Relaxed structures from a DFT study of interstitial F at the C core of the basal 90° Shockley partial in SiC (P63mc)

They can include metastable forms and reference structures, such as a clean host or a free molecule. Learned potentials proposed many of the starting structures, and made any amorphous part.

The defect in the perfect supercell (C448FSi448, net moment 1 μB), relaxed in r2SCAN:
897
Lattice="18.6574 -20.1532 -1.5388 18.6574 20.1532 1.5388 0 0 12.3107" pbc="T T T"
Si 15.971 -15.067 0.016
Si 21.345 -15.067 0.012
C 15.979 -13.189 0.004
C 21.332 -13.189 0.012
Si 14.207 -12.575 0.002
Si 19.547 -12.574 0.002
Si 24.877 -12.591 0.002
C 14.21 -10.684 0.001
C 19.547 -10.68 0.003
C 24.877 -10.696 0.001
Si 10.661 -10.075 0.001
Si 15.99 -10.064 0.002
Si 21.325 -10.063 0.003
Si 26.654 -10.076 0.001
C 10.661 -8.186 0.001
C 15.991 -8.177 0.002
C 21.324 -8.176 0.002
C 26.654 -8.187 0.001
Si 7.11 -7.563 0
Si 12.437 -7.552 0.002
Si 28.431 -7.559 0.001
Si 17.769 -7.547 0.001
Si 23.101 -7.55 0.001
C 7.111 -5.668 0
C 12.437 -5.658 0.001
C 17.769 -5.653 0.001
C 23.101 -5.656 0.001
C 28.431 -5.664 0.001
Si 5.336 -5.05 -0.002
Si 10.661 -5.037 0
Si 15.991 -5.033 0.001
Si 21.324 -5.033 0.001
Si 26.655 -5.037 0.001
Si 31.983 -5.05 0.001
C 5.334 -3.159 -0.002
C 31.984 -3.159 0.001
C 10.66 -3.149 0
C 15.992 -3.145 0.001
C 21.324 -3.145 0.001
C 26.655 -3.149 0.002
Si 3.558 -2.54 -0.006
Si 8.884 -2.519 -0.001
Si 14.214 -2.517 0.001
Si 19.547 -2.515 0.001
Si 24.879 -2.517 0.001
Si 30.208 -2.521 0.002
C 35.443 -0.808 0.024
C 3.556 -0.639 -0.004
C 8.883 -0.625 0
C 14.214 -0.623 0
C 19.547 -0.622 0.001
C 24.879 -0.623 0.001
C 30.21 -0.626 0.003
Si 10.66 -0.001 0
Si 15.992 0 0.001
Si 21.325 0 0.001
Si 26.656 0 0.002
Si 31.988 -0.002 0.003
Si 17.746 -17.517 0.071
C 17.732 -15.63 0.063
C 18.656 -18.254 1.545
Si 20.433 -17.616 1.539
C 15.097 -15.736 1.544
C 20.432 -15.717 1.535
C 13.325 -13.221 1.541
C 23.991 -13.219 1.542
Si 16.88 -12.575 1.543
Si 22.216 -12.574 1.547
C 11.549 -10.697 1.54
C 16.88 -10.683 1.542
C 22.215 -10.683 1.545
Si 13.325 -10.069 1.541
Si 18.659 -10.062 1.542
Si 23.991 -10.068 1.541
C 7.997 -8.191 1.54
C 13.325 -8.181 1.541
C 18.657 -8.175 1.541
C 23.991 -8.181 1.54
C 29.318 -8.192 1.54
Si 9.773 -7.557 1.54
Si 25.767 -7.554 1.54
Si 15.103 -7.549 1.54
Si 20.435 -7.547 1.54
C 9.773 -5.662 1.54
C 15.103 -5.656 1.54
C 20.435 -5.654 1.54
C 25.767 -5.66 1.54
C 31.095 -5.67 1.541
Si 7.997 -5.04 1.539
Si 13.326 -5.035 1.54
Si 18.658 -5.032 1.54
Si 23.99 -5.034 1.54
Si 29.319 -5.041 1.54
C 7.996 -3.151 1.538
C 29.32 -3.152 1.541
C 13.326 -3.147 1.539
C 18.658 -3.144 1.54
C 23.99 -3.147 1.54
Si 6.22 -2.522 1.537
Si 11.549 -2.518 1.539
Si 16.881 -2.516 1.54
Si 22.213 -2.516 1.54
Si 27.543 -2.519 1.54
Si 32.865 -2.534 1.546
C 0.877 -0.65 1.519
C 6.217 -0.626 1.537
C 11.548 -0.624 1.539
C 16.881 -0.622 1.54
C 22.213 -0.622 1.54
C 27.545 -0.624 1.541
C 32.87 -0.633 1.546
Si 2.659 0.007 1.515
Si 7.995 0 1.538
Si 13.326 0 1.539
Si 18.658 0 1.54
Si 23.991 0 1.54
Si 29.322 -0.001 1.541
Si 34.653 -0.029 1.542
C 2.669 1.899 1.54
C 7.994 1.888 1.539
C 13.325 1.887 1.539
C 18.658 1.888 1.54
C 23.991 1.888 1.54
C 29.322 1.888 1.542
C 34.67 1.88 1.532
Si 4.448 2.526 1.546
Si 9.771 2.519 1.539
Si 15.103 2.517 1.539
Si 20.436 2.517 1.54
Si 25.768 2.519 1.541
Si 31.1 2.52 1.541
C 4.452 4.423 1.547
C 9.772 4.413 1.54
C 15.103 4.411 1.539
C 20.435 4.411 1.54
C 25.767 4.413 1.54
C 31.097 4.417 1.541
Si 7.996 5.039 1.54
Si 13.326 5.034 1.54
Si 18.658 5.032 1.539
Si 23.99 5.035 1.54
Si 29.32 5.039 1.541
C 7.996 6.928 1.54
C 13.326 6.921 1.54
C 18.658 6.92 1.539
C 23.99 6.923 1.54
C 29.319 6.928 1.541
Si 16.88 7.548 1.539
Si 11.549 7.553 1.54
Si 22.213 7.55 1.539
Si 27.543 7.557 1.54
C 11.548 9.447 1.54
C 16.88 9.442 1.539
C 22.213 9.444 1.539
C 27.542 9.452 1.54
Si 13.325 10.067 1.539
Si 18.658 10.061 1.538
Si 23.991 10.067 1.54
C 18.658 11.948 1.538
C 13.324 11.954 1.54
C 23.992 11.954 1.54
Si 15.1 12.576 1.539
Si 20.436 12.575 1.538
C 15.1 14.467 1.539
C 20.438 14.469 1.537
Si 18.657 15.078 1.537
C 18.652 16.979 1.528
Si 16.808 17.51 1.547
Si 18.656 -15.066 1.564
C 18.664 -13.188 1.552
Si 17.773 -17.626 3.091
C 17.772 -15.729 3.089
Si 15.993 -15.11 3.081
Si 21.324 -15.103 3.079
C 15.993 -13.219 3.08
C 21.326 -13.213 3.081
Si 14.216 -12.59 3.08
Si 19.551 -12.571 3.085
Si 24.879 -12.59 3.08
C 14.215 -10.694 3.079
C 19.55 -10.68 3.083
C 24.879 -10.696 3.079
Si 10.662 -10.075 3.079
Si 15.992 -10.066 3.08
Si 21.326 -10.061 3.082
Si 26.655 -10.075 3.079
C 10.661 -8.187 3.079
C 15.991 -8.178 3.08
C 21.324 -8.175 3.08
C 26.654 -8.187 3.079
Si 7.108 -7.56 3.078
Si 12.438 -7.553 3.079
Si 28.431 -7.559 3.079
Si 17.768 -7.547 3.079
Si 23.102 -7.549 3.079
C 7.107 -5.664 3.077
C 12.437 -5.658 3.079
C 17.768 -5.653 3.079
C 23.101 -5.656 3.079
C 28.431 -5.664 3.079
Si 5.331 -5.043 3.077
Si 10.661 -5.037 3.078
Si 15.991 -5.033 3.079
Si 21.324 -5.032 3.079
Si 26.655 -5.037 3.079
Si 31.981 -5.05 3.082
C 5.329 -3.152 3.075
C 31.98 -3.159 3.084
C 10.66 -3.149 3.078
C 15.992 -3.145 3.079
C 21.324 -3.145 3.079
C 26.655 -3.149 3.079
Si 3.554 -2.521 3.075
Si 8.884 -2.519 3.077
Si 14.215 -2.516 3.078
Si 19.547 -2.515 3.079
Si 24.878 -2.517 3.079
Si 30.205 -2.522 3.081
C 3.541 -0.622 3.064
C 8.882 -0.624 3.077
C 14.214 -0.623 3.078
C 19.547 -0.622 3.079
C 24.879 -0.623 3.079
C 30.208 -0.627 3.081
C 35.534 -0.64 3.082
Si 5.325 0.001 3.073
Si 10.66 0 3.078
Si 15.992 0 3.078
Si 21.325 0 3.079
Si 26.656 0 3.08
Si 31.983 -0.003 3.082
Si 37.297 0.007 3.062
C 5.332 1.889 3.081
C 10.66 1.888 3.078
C 15.992 1.887 3.078
C 21.324 1.888 3.079
C 26.657 1.888 3.08
C 31.988 1.886 3.08
Si 7.109 2.521 3.08
Si 12.437 2.518 3.078
Si 17.769 2.517 3.078
Si 23.102 2.518 3.079
Si 28.434 2.519 3.08
Si 33.765 2.517 3.077
C 7.111 4.416 3.081
C 12.437 4.412 3.078
C 17.769 4.41 3.078
C 23.101 4.412 3.079
C 28.432 4.414 3.08
Si 5.336 5.045 3.083
Si 10.661 5.036 3.079
Si 15.992 5.032 3.078
Si 21.324 5.033 3.078
Si 26.656 5.036 3.079
Si 31.981 5.041 3.083
C 10.661 6.924 3.079
C 15.992 6.92 3.078
C 21.324 6.921 3.078
C 26.655 6.925 3.079
Si 19.547 7.549 3.078
Si 8.884 7.557 3.079
Si 14.214 7.55 3.078
Si 24.878 7.553 3.079
Si 30.207 7.56 3.08
C 14.214 9.444 3.078
C 19.547 9.442 3.078
C 24.878 9.447 3.079
C 8.884 9.452 3.079
Si 10.661 10.073 3.079
Si 15.991 10.063 3.078
Si 21.325 10.065 3.078
Si 26.654 10.074 3.079
C 15.99 11.95 3.079
C 21.325 11.953 3.078
Si 12.437 12.588 3.079
Si 17.769 12.575 3.078
Si 23.102 12.585 3.077
C 17.767 14.468 3.078
C 23.103 14.48 3.076
Si 15.98 15.069 3.092
Si 21.327 15.093 3.076
C 15.971 16.939 3.106
C 21.328 16.983 3.075
Si 19.557 17.58 3.095
C 18.66 -18.263 4.624
Si 20.436 -17.628 4.621
C 15.105 -15.736 4.621
C 20.436 -15.731 4.619
Si 18.66 -15.103 4.621
C 13.328 -13.223 4.619
C 18.662 -13.211 4.619
C 23.991 -13.221 4.618
Si 16.883 -12.585 4.619
Si 22.215 -12.585 4.618
C 11.55 -10.698 4.618
C 16.882 -10.689 4.618
C 22.215 -10.69 4.618
Si 13.327 -10.072 4.618
Si 18.659 -10.06 4.618
Si 23.991 -10.07 4.618
C 7.996 -8.19 4.616
C 13.326 -8.183 4.617
C 18.657 -8.174 4.618
C 23.99 -8.182 4.618
C 29.318 -8.192 4.618
Si 9.773 -7.556 4.617
Si 25.766 -7.554 4.618
Si 15.103 -7.549 4.618
Si 20.434 -7.546 4.618
C 9.772 -5.662 4.617
C 15.103 -5.656 4.617
C 20.435 -5.653 4.618
C 25.766 -5.66 4.618
C 31.093 -5.669 4.619
Si 7.996 -5.04 4.616
Si 13.326 -5.035 4.617
Si 18.657 -5.032 4.618
Si 23.99 -5.034 4.618
Si 29.318 -5.041 4.619
C 7.994 -3.15 4.615
C 29.318 -3.152 4.62
C 13.326 -3.147 4.617
C 18.658 -3.144 4.617
C 23.99 -3.146 4.618
Si 6.218 -2.52 4.615
Si 11.549 -2.518 4.616
Si 16.881 -2.515 4.617
Si 22.213 -2.516 4.617
Si 27.543 -2.519 4.619
Si 32.871 -2.525 4.62
C 0.882 -0.623 4.599
C 6.214 -0.625 4.613
C 11.548 -0.623 4.616
C 16.881 -0.622 4.617
C 22.213 -0.622 4.617
C 27.544 -0.624 4.619
C 32.873 -0.628 4.62
Si 2.659 0.005 4.609
Si 7.993 0 4.615
Si 13.326 0 4.617
Si 18.658 0 4.617
Si 23.99 0 4.618
Si 29.321 -0.001 4.62
Si 34.649 -0.003 4.622
C 2.663 1.895 4.616
C 7.995 1.888 4.618
C 13.326 1.887 4.617
C 18.658 1.888 4.617
C 23.991 1.888 4.618
C 29.323 1.888 4.619
C 34.654 1.889 4.621
Si 4.441 2.524 4.618
Si 9.772 2.519 4.617
Si 15.103 2.517 4.617
Si 20.436 2.517 4.617
Si 25.768 2.519 4.618
Si 31.1 2.52 4.62
C 4.443 4.42 4.618
C 9.773 4.413 4.618
C 15.103 4.411 4.617
C 20.435 4.411 4.617
C 25.767 4.413 4.618
C 31.095 4.415 4.621
Si 7.998 5.039 4.619
Si 13.326 5.034 4.617
Si 18.658 5.032 4.617
Si 23.99 5.035 4.618
Si 29.319 5.038 4.62
C 7.998 6.928 4.618
C 13.326 6.922 4.617
C 18.658 6.92 4.617
C 23.99 6.923 4.617
C 29.319 6.927 4.619
Si 16.881 7.549 4.617
Si 11.549 7.553 4.617
Si 22.213 7.551 4.617
Si 27.543 7.557 4.618
C 11.548 9.447 4.617
C 16.881 9.442 4.617
C 22.213 9.445 4.617
C 27.543 9.452 4.617
Si 13.325 10.067 4.617
Si 18.658 10.063 4.617
Si 23.99 10.07 4.617
C 13.323 11.953 4.618
C 18.658 11.951 4.617
C 23.989 11.959 4.617
Si 15.099 12.575 4.622
Si 20.435 12.582 4.616
C 15.096 14.463 4.628
C 20.434 14.478 4.615
Si 18.655 15.092 4.617
C 18.653 16.982 4.619
Si 16.874 17.613 4.619
C 3.549 -0.624 6.149
Si -0.001 0.001 6.15
Si 17.779 -17.625 6.168
C 17.773 -15.726 6.154
Si 15.994 -15.107 6.159
Si 21.324 -15.103 6.158
C 15.993 -13.216 6.158
C 21.326 -13.212 6.155
Si 14.216 -12.589 6.158
Si 19.552 -12.57 6.152
Si 24.879 -12.591 6.156
C 14.215 -10.693 6.157
C 19.55 -10.679 6.153
C 24.878 -10.696 6.156
Si 10.662 -10.075 6.156
Si 15.992 -10.066 6.156
Si 21.326 -10.061 6.154
Si 26.654 -10.076 6.156
C 10.661 -8.186 6.155
C 15.991 -8.178 6.156
C 21.324 -8.175 6.156
C 26.654 -8.187 6.156
Si 7.108 -7.56 6.155
Si 12.438 -7.553 6.155
Si 28.43 -7.559 6.156
Si 17.768 -7.547 6.157
Si 23.102 -7.549 6.156
C 7.107 -5.665 6.154
C 12.437 -5.658 6.155
C 17.768 -5.653 6.157
C 23.101 -5.656 6.157
C 28.43 -5.664 6.157
Si 5.331 -5.042 6.154
Si 10.661 -5.037 6.155
Si 15.991 -5.033 6.156
Si 21.324 -5.032 6.157
Si 26.654 -5.037 6.157
Si 31.982 -5.045 6.157
C 5.329 -3.153 6.153
C 31.984 -3.156 6.158
C 10.66 -3.149 6.155
C 15.992 -3.145 6.156
C 21.324 -3.145 6.156
C 26.654 -3.149 6.157
Si 3.553 -2.521 6.152
Si 8.884 -2.519 6.154
Si 14.215 -2.516 6.156
Si 19.547 -2.515 6.156
Si 24.878 -2.517 6.157
Si 30.208 -2.521 6.158
C 8.882 -0.625 6.154
C 14.214 -0.623 6.156
C 19.547 -0.622 6.156
C 24.879 -0.623 6.157
C 30.21 -0.626 6.158
C 35.538 -0.628 6.16
Si 5.327 0 6.153
Si 10.66 -0.001 6.155
Si 15.992 0 6.156
Si 21.325 0 6.156
Si 26.655 0 6.157
Si 31.988 -0.001 6.16
C 5.329 1.889 6.156
C 10.66 1.887 6.156
C 15.992 1.887 6.156
C 21.324 1.888 6.156
C 26.656 1.888 6.157
C 31.989 1.888 6.16
Si 7.106 2.52 6.156
Si 12.437 2.518 6.156
Si 17.769 2.517 6.156
Si 23.102 2.518 6.157
Si 28.433 2.519 6.158
Si 33.766 2.521 6.163
C 7.107 4.415 6.156
C 12.438 4.411 6.156
C 17.769 4.41 6.156
C 23.101 4.412 6.156
C 28.43 4.414 6.158
Si 5.331 5.043 6.157
Si 10.662 5.036 6.156
Si 15.992 5.032 6.156
Si 21.324 5.033 6.156
Si 26.655 5.037 6.157
Si 31.985 5.041 6.159
C 10.662 6.924 6.156
C 15.992 6.92 6.156
C 21.324 6.921 6.156
C 26.654 6.925 6.156
Si 19.547 7.549 6.155
Si 8.885 7.558 6.157
Si 14.215 7.551 6.156
Si 24.878 7.554 6.156
Si 30.208 7.559 6.157
C 14.214 9.444 6.156
C 19.548 9.442 6.155
C 24.878 9.448 6.155
C 8.885 9.452 6.157
Si 10.661 10.073 6.156
Si 15.992 10.063 6.157
Si 21.324 10.067 6.155
Si 26.654 10.074 6.156
C 15.992 11.95 6.158
C 21.324 11.956 6.155
Si 12.436 12.589 6.157
Si 17.768 12.581 6.155
Si 23.1 12.59 6.154
C 17.766 14.476 6.154
C 23.099 14.486 6.154
Si 15.988 15.1 6.158
Si 21.322 15.108 6.153
C 15.99 16.991 6.159
C 21.32 16.999 6.151
Si 19.544 17.631 6.152
C 18.663 -18.246 7.714
Si 20.43 -17.618 7.701
C 15.098 -15.728 7.695
C 20.434 -15.716 7.701
Si 18.657 -15.062 7.678
C 13.325 -13.219 7.696
C 18.665 -13.184 7.685
C 23.99 -13.22 7.694
Si 16.88 -12.574 7.695
Si 22.216 -12.574 7.689
C 11.549 -10.697 7.695
C 16.88 -10.682 7.695
C 22.215 -10.683 7.691
Si 13.325 -10.068 7.694
Si 18.659 -10.062 7.695
Si 23.991 -10.068 7.694
C 7.997 -8.19 7.693
C 13.325 -8.18 7.694
C 18.658 -8.175 7.695
C 23.99 -8.181 7.695
C 29.318 -8.192 7.695
Si 9.773 -7.557 7.694
Si 25.766 -7.554 7.695
Si 15.103 -7.549 7.695
Si 20.435 -7.547 7.695
C 9.773 -5.662 7.694
C 15.103 -5.655 7.695
C 20.435 -5.654 7.695
C 25.766 -5.66 7.696
C 31.093 -5.669 7.694
Si 7.997 -5.04 7.693
Si 13.326 -5.035 7.694
Si 18.658 -5.032 7.695
Si 23.99 -5.034 7.696
Si 29.318 -5.041 7.695
C 7.997 -3.152 7.692
C 29.318 -3.152 7.695
C 13.326 -3.147 7.694
C 18.658 -3.144 7.695
C 23.99 -3.146 7.696
Si 6.221 -2.522 7.691
Si 11.549 -2.518 7.694
Si 16.881 -2.515 7.695
Si 22.213 -2.516 7.695
Si 27.543 -2.519 7.695
Si 32.873 -2.524 7.696
C 0.886 -0.63 7.685
C 6.218 -0.626 7.691
C 11.548 -0.624 7.694
C 16.881 -0.622 7.695
C 22.213 -0.622 7.695
C 27.544 -0.624 7.696
C 32.878 -0.627 7.699
Si 2.664 -0.001 7.693
Si 7.995 -0.001 7.693
Si 13.325 0 7.694
Si 18.658 0 7.695
Si 23.99 0 7.696
Si 29.321 -0.001 7.696
Si 34.656 -0.001 7.706
C 2.665 1.891 7.7
C 7.994 1.888 7.695
C 13.326 1.887 7.695
C 18.658 1.888 7.695
C 23.991 1.888 7.695
C 29.322 1.888 7.697
C 34.657 1.891 7.705
Si 4.44 2.522 7.695
Si 9.771 2.519 7.695
Si 15.103 2.517 7.695
Si 20.436 2.517 7.695
Si 25.768 2.519 7.696
Si 31.1 2.521 7.699
C 4.443 4.418 7.695
C 9.773 4.413 7.694
C 15.103 4.41 7.695
C 20.435 4.411 7.695
C 25.767 4.413 7.696
C 31.095 4.416 7.696
Si 7.997 5.038 7.694
Si 13.326 5.034 7.695
Si 18.658 5.032 7.695
Si 23.99 5.035 7.695
Si 29.319 5.039 7.696
C 7.997 6.927 7.695
C 13.326 6.921 7.695
C 18.658 6.919 7.694
C 23.989 6.922 7.694
C 29.319 6.928 7.695
Si 16.881 7.548 7.694
Si 11.549 7.554 7.695
Si 22.213 7.551 7.694
Si 27.543 7.557 7.695
C 11.549 9.448 7.695
C 16.882 9.441 7.694
C 22.213 9.445 7.693
C 27.542 9.452 7.694
Si 13.326 10.068 7.695
Si 18.659 10.063 7.693
Si 23.99 10.071 7.694
C 13.325 11.957 7.695
C 18.659 11.95 7.691
C 23.989 11.96 7.693
Si 15.102 12.583 7.694
Si 20.435 12.585 7.692
C 15.101 14.479 7.694
C 20.434 14.481 7.691
Si 18.656 15.102 7.69
C 18.656 16.994 7.687
Si 16.879 17.628 7.696
Si 17.769 -17.485 9.234
C 17.739 -15.614 9.182
Si 15.976 -15.063 9.224
Si 21.346 -15.066 9.222
C 15.978 -13.185 9.235
C 21.332 -13.188 9.224
Si 14.207 -12.574 9.235
Si 19.546 -12.574 9.237
Si 24.877 -12.591 9.233
C 14.209 -10.683 9.235
C 19.547 -10.68 9.235
C 24.877 -10.696 9.234
Si 10.661 -10.075 9.233
Si 15.99 -10.064 9.235
Si 21.325 -10.064 9.233
Si 26.653 -10.076 9.234
C 10.661 -8.186 9.233
C 15.991 -8.176 9.234
C 21.324 -8.176 9.234
C 26.654 -8.187 9.234
Si 7.11 -7.562 9.232
Si 12.437 -7.552 9.233
Si 28.43 -7.559 9.234
Si 17.769 -7.547 9.234
Si 23.101 -7.55 9.234
C 7.111 -5.667 9.231
C 12.438 -5.658 9.233
C 17.769 -5.653 9.234
C 23.101 -5.656 9.234
C 28.431 -5.664 9.234
Si 5.336 -5.049 9.231
Si 10.661 -5.037 9.233
Si 15.992 -5.033 9.234
Si 21.324 -5.032 9.234
Si 26.655 -5.037 9.234
Si 31.982 -5.049 9.231
C 5.337 -3.158 9.229
C 31.981 -3.158 9.231
C 10.66 -3.149 9.233
C 15.992 -3.145 9.234
C 21.324 -3.145 9.234
C 26.655 -3.149 9.235
Si 3.562 -2.534 9.227
Si 8.884 -2.52 9.232
Si 14.214 -2.517 9.233
Si 19.547 -2.515 9.234
Si 24.878 -2.517 9.234
Si 30.206 -2.521 9.233
C 3.559 -0.633 9.229
C 8.883 -0.625 9.232
C 14.214 -0.623 9.233
C 19.547 -0.622 9.234
C 24.879 -0.623 9.235
C 30.209 -0.626 9.234
C 35.547 -0.64 9.248
Si 0.012 -0.016 9.237
Si 5.332 -0.002 9.23
Si 10.66 -0.001 9.233
Si 15.992 0 9.234
Si 21.325 0 9.234
Si 26.656 0 9.235
Si 31.985 0 9.235
C 5.328 1.887 9.234
C 10.66 1.887 9.233
C 15.992 1.887 9.234
C 21.324 1.888 9.234
C 26.657 1.888 9.235
C 31.988 1.889 9.238
Si 7.106 2.52 9.234
Si 12.437 2.518 9.233
Si 17.769 2.517 9.234
Si 23.102 2.518 9.234
Si 28.434 2.519 9.236
Si 33.766 2.527 9.248
C 7.11 4.415 9.232
C 12.437 4.411 9.234
C 17.769 4.41 9.233
C 23.101 4.412 9.234
C 28.432 4.414 9.235
Si 5.335 5.042 9.231
Si 10.661 5.036 9.234
Si 15.992 5.032 9.233
Si 21.324 5.033 9.233
Si 26.656 5.036 9.235
Si 31.982 5.044 9.234
C 10.661 6.924 9.234
C 15.992 6.92 9.233
C 21.324 6.921 9.233
C 26.655 6.925 9.234
Si 19.547 7.549 9.233
Si 8.884 7.557 9.234
Si 14.214 7.55 9.233
Si 24.878 7.553 9.233
Si 30.206 7.561 9.234
C 14.214 9.444 9.233
C 19.547 9.442 9.232
C 24.878 9.447 9.232
C 8.884 9.452 9.234
Si 10.661 10.073 9.234
Si 15.991 10.062 9.232
Si 21.325 10.065 9.231
Si 26.654 10.074 9.233
C 15.991 11.948 9.231
C 21.325 11.953 9.23
Si 12.437 12.589 9.233
Si 17.766 12.575 9.227
Si 23.101 12.587 9.232
C 17.764 14.465 9.222
C 23.101 14.483 9.231
Si 15.989 15.099 9.23
Si 21.324 15.103 9.23
C 15.992 16.991 9.233
C 21.323 16.994 9.229
Si 19.545 17.622 9.223
F 18.245 -19.276 10.053
C 0.956 -0.809 10.698
C 18.65 16.947 10.744
Si 20.505 -17.517 10.786
C 15.11 -15.717 10.777
C 20.507 -15.63 10.771
Si 18.66 -15.119 10.778
C 13.323 -13.216 10.774
C 18.66 -13.205 10.777
C 23.988 -13.221 10.773
Si 16.882 -12.575 10.774
Si 22.214 -12.576 10.773
C 11.547 -10.696 10.773
C 16.88 -10.681 10.774
C 22.214 -10.684 10.773
Si 13.323 -10.065 10.773
Si 18.658 -10.061 10.774
Si 23.99 -10.069 10.773
C 7.997 -8.191 10.772
C 13.325 -8.178 10.773
C 18.658 -8.174 10.773
C 23.99 -8.181 10.773
C 29.318 -8.192 10.773
Si 9.774 -7.557 10.772
Si 25.766 -7.554 10.773
Si 15.103 -7.548 10.773
Si 20.435 -7.547 10.773
C 9.774 -5.662 10.772
C 15.103 -5.655 10.773
C 20.435 -5.654 10.773
C 25.767 -5.66 10.773
C 31.095 -5.67 10.772
Si 7.998 -5.042 10.771
Si 13.326 -5.035 10.773
Si 18.658 -5.032 10.773
Si 23.99 -5.035 10.773
Si 29.319 -5.041 10.773
C 7.997 -3.152 10.771
C 29.32 -3.152 10.773
C 13.326 -3.147 10.772
C 18.658 -3.145 10.773
C 23.99 -3.147 10.773
Si 6.221 -2.523 10.769
Si 11.549 -2.518 10.772
Si 16.881 -2.516 10.773
Si 22.213 -2.516 10.773
Si 27.544 -2.519 10.773
Si 32.866 -2.531 10.769
C 6.219 -0.627 10.77
C 11.548 -0.624 10.772
C 16.881 -0.622 10.773
C 22.213 -0.622 10.773
C 27.545 -0.624 10.774
C 32.871 -0.63 10.77
Si 2.664 -0.029 10.773
Si 7.995 -0.001 10.771
Si 13.326 0 10.772
Si 18.658 0 10.773
Si 23.991 0 10.773
Si 29.322 -0.001 10.774
Si 34.649 -0.016 10.787
C 2.647 1.88 10.784
C 7.994 1.888 10.772
C 13.325 1.887 10.772
C 18.658 1.888 10.773
C 23.991 1.888 10.773
C 29.323 1.888 10.775
C 34.664 1.907 10.787
Si 4.437 2.517 10.771
Si 9.771 2.519 10.772
Si 15.103 2.517 10.772
Si 20.436 2.517 10.773
Si 25.768 2.519 10.774
Si 31.101 2.521 10.777
C 4.449 4.417 10.767
C 9.772 4.413 10.772
C 15.103 4.41 10.772
C 20.435 4.411 10.773
C 25.767 4.413 10.773
C 31.098 4.417 10.775
Si 7.996 5.039 10.772
Si 13.326 5.034 10.773
Si 18.658 5.032 10.772
Si 23.99 5.035 10.773
Si 29.321 5.039 10.774
C 7.996 6.927 10.773
C 13.326 6.921 10.772
C 18.658 6.919 10.772
C 23.99 6.923 10.772
C 29.319 6.928 10.773
Si 16.881 7.548 10.772
Si 11.549 7.553 10.773
Si 22.213 7.551 10.772
Si 27.543 7.557 10.773
C 11.548 9.447 10.773
C 16.881 9.441 10.771
C 22.213 9.444 10.771
C 27.542 9.452 10.772
Si 13.325 10.067 10.772
Si 18.658 10.062 10.771
Si 23.991 10.068 10.77
C 18.657 11.949 10.769
C 13.324 11.954 10.772
C 23.992 11.955 10.769
Si 15.1 12.576 10.767
Si 20.437 12.576 10.768
C 15.097 14.466 10.763
C 20.437 14.467 10.767
Si 18.653 15.072 10.756
Si 16.882 17.61 10.774
C 18.702 -17.505 10.851
Si 19.589 17.509 12.25
Si 5.331 -0.002 12.309
C 5.328 1.889 12.312
C 10.66 1.888 12.311
C 15.992 1.887 12.311
C 21.325 1.888 12.312
C 26.657 1.888 12.313
C 31.992 1.89 12.316
Si 7.106 2.52 12.311
Si 12.437 2.518 12.311
Si 17.769 2.517 12.311
Si 23.102 2.518 12.312
Si 28.434 2.519 12.313
Si 33.77 2.534 12.313
C 7.108 4.415 12.311
C 12.437 4.412 12.311
C 17.769 4.41 12.311
C 23.101 4.412 12.312
C 28.432 4.414 12.313
Si 5.332 5.043 12.311
Si 10.66 5.036 12.311
Si 15.992 5.032 12.311
Si 21.324 5.033 12.311
Si 26.656 5.037 12.312
Si 31.986 5.047 12.314
C 10.66 6.924 12.311
C 15.992 6.92 12.311
C 21.324 6.921 12.311
C 26.655 6.925 12.312
Si 19.547 7.548 12.311
Si 8.884 7.557 12.312
Si 14.214 7.55 12.311
Si 24.878 7.553 12.311
Si 30.205 7.562 12.312
C 14.214 9.444 12.311
C 19.547 9.442 12.31
C 24.878 9.447 12.31
C 8.884 9.452 12.312
Si 10.66 10.073 12.312
Si 15.991 10.062 12.31
Si 21.325 10.064 12.31
Si 26.654 10.073 12.311
C 15.99 11.949 12.309
C 21.326 11.951 12.309
Si 12.437 12.588 12.311
Si 17.768 12.573 12.309
Si 23.108 12.577 12.309
C 17.767 14.466 12.306
C 23.114 14.465 12.309
Si 15.982 15.073 12.299
Si 21.342 15.069 12.306
C 15.973 16.947 12.292
C 21.357 16.939 12.303
Si 18.617 19.606 13.778
